Relaxed crystal structures

Y2V2O7 (Fd-3m), relaxed in HSE06:
{"group": "Fd-3m", "origin": 2, "cell": {"a": 9.965}, "sites": [["Y", "16d", 0.5, 0.5, 0.5], ["V", "16c", 0, 0, 0], ["O", "48f", 0.3291, 0.125, 0.125], ["O", "8b", 0.375, 0.375, 0.375]]}

Sc2V2O7 (Fd-3m), relaxed in HSE06:
{"group": "Fd-3m", "origin": 2, "cell": {"a": 9.665}, "sites": [["Sc", "16d", 0.5, 0.5, 0.5], ["V", "16c", 0, 0, 0], ["O", "48f", 0.3362, 0.125, 0.125], ["O", "8b", 0.375, 0.375, 0.375]]}

Er2V2O7 (Fd-3m), relaxed in HSE06:
{"group": "Fd-3m", "origin": 2, "cell": {"a": 9.91}, "sites": [["Er", "16d", 0.5, 0.5, 0.5], ["V", "16c", 0, 0, 0], ["O", "48f", 0.3305, 0.125, 0.125], ["O", "8b", 0.375, 0.375, 0.375]]}

Cd2V2O7 (Fd-3m), relaxed in r2SCAN+U:
{"group": "Fd-3m", "origin": 2, "cell": {"a": 9.926}, "sites": [["Cd", "16d", 0.5, 0.5, 0.5], ["V", "16c", 0, 0, 0], ["O", "48f", 0.3127, 0.125, 0.125], ["O", "8b", 0.375, 0.375, 0.375]]}

Cd2V2O7 (I41md), relaxed in r2SCAN+U:
{"group": "I4_1md", "cell": {"a": 6.991, "c": 10.283}, "sites": [["Cd", "8b", 0, 0.2406, 0.76], ["V", "8b", 0, 0.2589, 0.2719], ["O", "4a", 0, 0, 0.9358], ["O", "4a", 0, 0, 0.298], ["O", "16c", 0.1938, 0.1898, 0.12], ["O", "4a", 0, 0, 0.6256]]}

Ho2V2O7 (Fd-3m), relaxed in HSE06:
{"group": "Fd-3m", "origin": 2, "cell": {"a": 9.936}, "sites": [["Ho", "16d", 0.5, 0.5, 0.5], ["V", "16c", 0, 0, 0], ["O", "48f", 0.3299, 0.125, 0.125], ["O", "8b", 0.375, 0.375, 0.375]]}
